Relaxed crystal structures

KSrMnO4 (P212121), relaxed in r2SCAN+U:
{"group": "P2_12_12_1", "cell": {"a": 5.767, "b": 7.433, "c": 9.867}, "sites": [["K", "4a", 0.0132, 0.0934, 0.0793], ["Sr", "4a", 0.0203, 0.2512, 0.6965], ["Mn", "4a", 0.0147, 0.5244, 0.0836], ["O", "4a", 0.0074, 0.4335, 0.9261], ["O", "4a", 0.0687, 0.7455, 0.0657], ["O", "4a", 0.2353, 0.9823, 0.3328], ["O", "4a", 0.245, 0.4432, 0.1702]]}

Ca2MnZrO6 (P21/c), relaxed in r2SCAN+U:
{"group": "P2_1/n", "cell": {"a": 5.425, "b": 5.532, "c": 7.728, "beta": 90.36}, "sites": [["Ca", "4e", 0.9891, 0.0454, 0.251], ["Zr", "2c", 0, 0.5, 0], ["Mn", "2b", 0.5, 0, 0], ["O", "4e", 0.0847, 0.4759, 0.2616], ["O", "4e", 0.6944, 0.2819, 0.0448], ["O", "4e", 0.2185, 0.1978, 0.9557]]}
